Relaxed surfaces of KSiLa4Te4 (R-3m)

Miller indices refer to the conventional cell with roughly a = 4.6 Å, c = 58.2 Å. A slab's termination, or an adsorbate's site, needn't be the most stable one. Unless it was free, the lattice is the bulk crystal's, which may come from another functional.

A (0001) slab (2 K, 8 La, 2 Si and 8 Te atoms), relaxed in r2SCAN:
20
Lattice="4.5868 0 0 0 7.9446 0 0 0 35.0994" pbc="T T F"
K 0 0.013 8.216
Te 0 2.686 10.148
Te 2.293 6.583 10.143
La 2.293 1.347 11.962
La 0 5.277 11.992
Te 0 0.001 13.865
Te 2.293 3.972 13.884
La 0 2.646 15.955
La 2.293 6.623 15.955
Si 2.293 1.324 17.55
Si 0 5.296 17.55
La 0 0.002 19.145
La 2.293 3.97 19.144
Te 0 2.647 21.235
Te 2.293 6.621 21.215
La 2.293 1.301 23.137
La 0 5.316 23.108
Te 2.293 4.01 24.956
Te 0 7.907 24.951
K 0 2.635 26.883

A (0001) slab with K beyond the crystal's formula (2 K, 4 La, 1 Si and 4 Te atoms), relaxed in r2SCAN:
11
Lattice="4.5868 0 0 -2.2934 3.9723 0 0 0 35.0994" pbc="T T F"
K 0 0 7.965
Te 0 2.648 10.128
La 2.293 1.324 12.015
Te 0 0 13.887
La 0 2.648 15.954
Si 2.293 1.324 17.55
La 0 0 19.146
Te 0 2.648 21.212
La 2.293 1.324 23.085
Te 0 0 24.971
K 0 2.648 27.135

A (0001) slab with La4SiTe4 beyond the crystal's formula (1 K, 8 La, 2 Si and 8 Te atoms), relaxed in r2SCAN:
19
Lattice="4.5868 0 0 -2.2934 3.9723 0 0 0 49.9063" pbc="T T F"
Te 0 0 7.796
La 0 2.648 9.412
Te 2.293 1.324 11.521
La 0 0 13.568
Si 0 2.648 15.223
La 2.293 1.324 16.815
Te 0 0 18.906
La 0 2.648 20.813
Te 2.293 1.324 22.638
K 0 0 24.953
Te 0 2.648 27.268
La 2.293 1.324 29.093
Te 0 0 31.001
La 0 2.648 33.091
Si 2.293 1.324 34.683
La 0 0 36.338
Te 0 2.648 38.386
La 2.293 1.324 40.494
Te 0 0 42.11
